CaTl2Po4 (I4/mmm)

CaTl2Po4 was modelled from SrAl2Po4 (I422; itself a constructed crystal) by replacing Sr by Ca, then replacing Al by Tl.

Method
r2SCAN: meta-GGA DFT (VASP), gave the structure
PBEsol: plane-wave DFT (VASP), relaxed for itself
PET-MAD-S 1.6: machine-learned potential, relaxed for itself

Computing times, on virtual CPUs of a shared Intel Xeon server
Method | k-points | One run
r2SCAN (VASP) | 7×7×7 | 3.2 min on 4 CPUs
PBEsol (VASP) | 7×7×7 | 2.3 min on 2 CPUs
TASK (VASP) | 7×7×7 | 19 min on 4 CPUs
HSE06 (VASP) | 6×6×6 | 33 min on 16 CPUs
PET-MAD-S 1.6 | n/a | under 1 s on 1 CPU
One run is the wall time to compute the 7-atom cell from scratch, at fixed geometry with those k-points, plus any analysis of its bands, orbitals and charges, which differs between methods. HSE06 (VASP) takes its exact exchange from every second k-point along each axis.

Spin-orbit coupling splits the 6p bands of Po by 2 eV or more, so the gaps, masses and densities of states of a method without it are rough. The density of states is a broadened average over interpolated bands, and can be 20% or more from the value at the Fermi level itself.

Structure
The crystal is tetragonal (I4/mmm). Its primitive cell in fractional coordinates:
a, b, c = 7.078, 7.078, 7.078 Å; α, β, γ = 102.41°, 102.41°, 124.76°
Tl 0.5 0 0.5
Tl 0 0.5 0.5
Ca 0 0 0
Po 0 0.5 0
Po 0.5 0.5 0.5
Po 0.5 0 0
Po 0 0 0.5

Properties
Formation energy (eV/atom): r2SCAN gives −0.451, PBEsol gives −0.351, PET-MAD-S 1.6 gives −0.471
Volume per atom (Å³): r2SCAN gives 36.87, PBEsol gives 34.70, PET-MAD-S 1.6 gives 36.80
Bulk modulus (GPa): PET-MAD-S 1.6 gives 29
Density of states at E_F (states/eV per atom): r2SCAN gives 0.49, PBEsol gives 0.51

It has no band gap in r2SCAN, and the states at the Fermi level are mainly Po p. It has none in HSE06 either.

Stability
At 0 K, PET-MAD-S 1.6 finds it unstable, with imaginary vibration at the zone centre (down to 29i cm⁻¹).